Relaxed structures: Fm-3m Pt(110) on Fm-3m HfO2(110)

3 cells of Pt(110) on 2 of HfO2(110), with [1-1-2] along [001]; the film is strained by +4.5% and +4.5% in the plane and −3.5% along its normal. The learned potential PET-MAD placed the film on the substrate, for up to three pairs of terminations. DFT then relaxed up to 6 Å on each side of the interface, with the rest of the substrate held and the rest of the film rigid, and the same atoms of each slab alone.

The interface (Hf22O44Pt27), relaxed in r2SCAN+rVV10:
93
Lattice="0 5.0379 0 -7.1247 0 0 0 0 44.8" pbc="T T F"
O -5.343 1.212 7.222
O -1.781 1.212 7.222
O -5.343 3.824 7.22
O -1.781 3.824 7.22
Hf -7.124 5.034 7.477
Hf -3.561 5.034 7.477
Hf -5.342 2.517 8.875
Hf -1.779 2.517 8.875
O -7.124 1.262 9.047
O -3.561 1.262 9.047
O -7.123 3.763 9.046
O -3.56 3.763 9.046
O -5.343 1.262 10.827
O -1.78 1.262 10.827
O -5.343 3.783 10.826
O -1.781 3.783 10.826
Hf -3.563 0 10.899
Hf -0.001 0 10.899
O -3.562 1.26 12.612
O 0 1.26 12.612
Hf -5.343 2.519 12.612
Hf -1.781 2.519 12.612
O -3.562 3.779 12.612
O 0 3.779 12.612
Hf -3.562 0 14.393
Hf 0 0 14.393
O -5.343 1.26 14.393
O -1.781 1.26 14.393
O -5.343 3.779 14.393
O -1.781 3.779 14.393
O -3.562 1.26 16.175
O 0 1.26 16.175
Hf -5.343 2.519 16.175
Hf -1.781 2.519 16.175
O -3.562 3.779 16.175
O 0 3.779 16.175
Hf -3.562 0 17.956
Hf 0 0 17.956
O -5.343 1.26 17.956
O -1.781 1.26 17.956
O -5.343 3.779 17.956
O -1.781 3.779 17.956
O -3.562 1.26 19.737
O 0 1.26 19.737
Hf -5.343 2.519 19.737
Hf -1.781 2.519 19.737
O -3.562 3.779 19.737
O 0 3.779 19.737
O -5.319 1.086 21.53
O -1.774 1.072 21.522
O -5.399 3.607 21.548
O -1.764 3.58 21.546
Hf -3.539 5.017 21.483
Hf -0.006 4.997 21.514
O -7.079 1.421 23.288
O -3.516 1.389 23.31
O -3.574 3.934 23.259
Hf -5.285 2.505 23.358
Hf -1.773 2.514 23.428
O -0.103 3.922 23.401
Hf -6.889 0.097 24.995
O -1.678 0.917 25.032
O -5.25 1.196 25.033
Hf -3.534 5.024 25.003
O -5.313 3.722 25.086
O -2.23 3.401 25.247
Pt -1.078 1.011 27.176
Pt -2.997 2.842 27.154
Pt -5.496 3.936 27.19
Pt -3.407 0.23 28.251
Pt -5.834 1.555 28.332
Pt -0.776 3.582 28.357
Pt -1.102 0.987 29.737
Pt -3.514 2.545 29.666
Pt -5.729 4.259 29.715
Pt -3.42 0.041 31.022
Pt -1.071 3.446 31.034
Pt -5.816 1.753 31.051
Pt -1.002 0.9 32.383
Pt -3.377 2.579 32.383
Pt -5.752 4.259 32.383
Pt -3.372 0.063 33.705
Pt -5.747 1.743 33.705
Pt -0.997 3.422 33.705
Pt -0.993 0.905 34.998
Pt -3.368 2.584 34.998
Pt -5.743 4.264 34.998
Pt -3.36 0.063 36.532
Pt -5.735 1.742 36.532
Pt -0.985 3.422 36.532
Pt -0.981 0.902 37.566
Pt -3.356 2.582 37.566
Pt -5.731 4.261 37.566

The strained slab of Fm-3m Pt(110) alone (Pt27), relaxed in r2SCAN+rVV10:
27
Lattice="0 5.0379 0 -7.1247 0 0 0 0 24" pbc="T T F"
Pt -2.564 2.006 6.845
Pt -0.216 0.403 6.868
Pt -4.923 3.596 6.879
Pt -4.974 1.123 7.714
Pt -0.284 2.959 7.762
Pt -2.636 4.569 7.763
Pt -0.81 0.772 9.371
Pt -3.179 2.418 9.363
Pt -5.557 4.089 9.376
Pt -5.606 1.612 10.531
Pt -0.865 3.322 10.55
Pt -3.244 4.978 10.543
Pt -1 0.879 11.961
Pt -3.375 2.558 11.961
Pt -5.75 4.238 11.961
Pt -3.37 0.042 13.283
Pt -5.745 1.722 13.283
Pt -0.995 3.401 13.283
Pt -0.991 0.884 14.575
Pt -3.366 2.563 14.575
Pt -5.741 4.243 14.575
Pt -3.358 0.042 16.11
Pt -5.733 1.722 16.11
Pt -0.983 3.401 16.11
Pt -0.979 0.881 17.143
Pt -3.354 2.561 17.143
Pt -5.729 4.24 17.143
